Relaxed structures: Pa-3 SrN2O6(110) on I-42d CuGaS2(110)

1 cell of SrN2O6(110) on 2 of CuGaS2(110), with [001] along [1-10]; the film is strained by −2.4% and −3.7% in the plane and +3.2% along its normal. The learned potential PET-MAD placed the film on the substrate, for up to three pairs of terminations. DFT then relaxed up to 6 Å on each side of the interface, with the rest of the substrate held and the rest of the film rigid, and the same atoms of each slab alone.

The strained slab of Pa-3 SrN2O6(110) alone (28 N, 84 O and 14 Sr atoms), relaxed in r2SCAN+rVV10:
126
Lattice="4.3727 6.0972 0 -8.5019 6.0972 0 0 0 34.56" pbc="T T F"
O 0.447 5.221 6.946
O -1.352 6.451 6.912
N -0.304 6.09 7.435
O -4.518 3.405 7.945
O -4.255 7.069 7.904
O 0.055 6.624 8.553
O -4.108 10.038 8.751
N -4.902 6.906 8.949
N -3.824 3.421 8.975
O -2.631 3.767 8.988
Sr 2.007 5.127 9.014
O -6.026 6.383 8.962
Sr -2.087 8.047 8.99
N -3.619 10.707 9.698
O -4.16 11.788 10.044
O 1.746 2.792 10.136
O -4.397 7.3 10.059
O 0.016 9.153 10.079
O -0.045 4.01 10.188
O -2.619 10.295 10.304
N 0.579 2.992 10.558
O 1.971 7.169 10.577
O -1.968 5.975 10.672
O 0.048 2.192 11.351
Sr -6.446 6.609 11.624
Sr -2.276 3.572 11.665
O 2.01 5.325 11.716
N -1.962 6.631 11.741
N 1.996 6.578 11.686
O -1.882 7.872 11.706
O -4.5 4.981 12.073
O 2.017 7.239 12.739
N -5.061 4.151 12.826
O -2.044 6.029 12.836
O -4.369 7.752 12.888
O -6.117 9.013 13.045
O -1.895 10.379 13.104
O -4.409 3.19 13.291
O -0.156 4.157 13.405
N -4.951 8.729 13.399
O -4.101 12.073 13.361
O -4.372 9.398 14.291
O -1.931 3.461 14.454
N -0.766 3.912 14.482
Sr 2.105 5.038 14.47
N -7.9 6.172 14.461
O -6.736 6.625 14.49
Sr -2.147 8.089 14.47
O 0.076 6.78 14.654
O -4.3 6.722 15.495
N 0.663 7.449 15.539
O -4.141 12.023 15.536
O -0.2 4.136 15.589
O 1.89 7.333 15.745
O -2.357 5.919 15.97
O -2.085 10.178 16.111
O 2.064 2.877 16.238
N -3.594 5.963 16.179
O 0.022 8.258 16.228
O -4.136 5.252 17.062
N -2.337 9.642 17.227
Sr -2.208 3.519 17.275
N 2.299 3.483 17.317
O 2.795 4.617 17.289
Sr -6.458 6.563 17.274
O -2.818 8.504 17.257
O -0.278 1.781 17.488
O -0.048 4.879 18.316
O -2.106 10.246 18.307
N -0.821 1.069 18.367
O 2.042 2.954 18.436
O 2.314 7.207 18.577
O -1.928 5.792 18.799
N -0.7 5.68 19.007
O -4.407 7.205 19.013
O 0.162 8.993 18.96
O -0.117 0.309 19.052
O -0.121 6.349 19.899
N -3.649 3.123 20.069
O -2.485 3.577 20.099
Sr 2.104 5.041 20.078
O -6.182 6.51 20.062
N -5.017 6.961 20.09
Sr -2.146 8.087 20.079
O -4.175 9.828 20.262
O 0.11 8.975 21.144
N -3.588 10.498 21.147
O -4.451 7.184 21.197
O -0.015 3.84 21.298
O 1.845 2.745 21.491
O -2.427 10.219 21.489
O 2.032 7.097 21.742
O -4.158 11.483 21.665
N 0.643 2.888 21.776
O -2.085 5.887 21.828
O 0.083 2.081 22.554
N 1.94 6.5 22.84
O -2.046 7.794 22.843
Sr -2.148 3.467 22.922
O 1.879 5.261 22.878
N -2.068 6.544 22.882
Sr -6.491 6.531 22.97
O -4.487 4.849 23.228
O 1.902 7.161 23.904
N -5.012 4.043 24.016
O -2.068 5.955 23.991
O -5.97 8.942 24.353
O -0.002 9.14 24.41
O -1.81 10.335 24.413
O -0.089 4.043 24.539
O -4.397 7.47 24.528
O -4.17 11.938 24.567
N -4.956 8.527 24.93
O -1.818 3.367 25.634
N -0.623 3.689 25.639
Sr 2.023 5.122 25.639
Sr -2.068 8.002 25.55
N -8.014 6.197 25.681
O -6.878 6.679 25.662
O -4.461 9.152 25.899
O -0.084 6.583 26.064
O 0.069 3.689 26.668
O 4.22 6.032 26.725
N 0.195 7.084 27.228
O -0.623 7.892 27.705
O 1.227 6.75 27.781
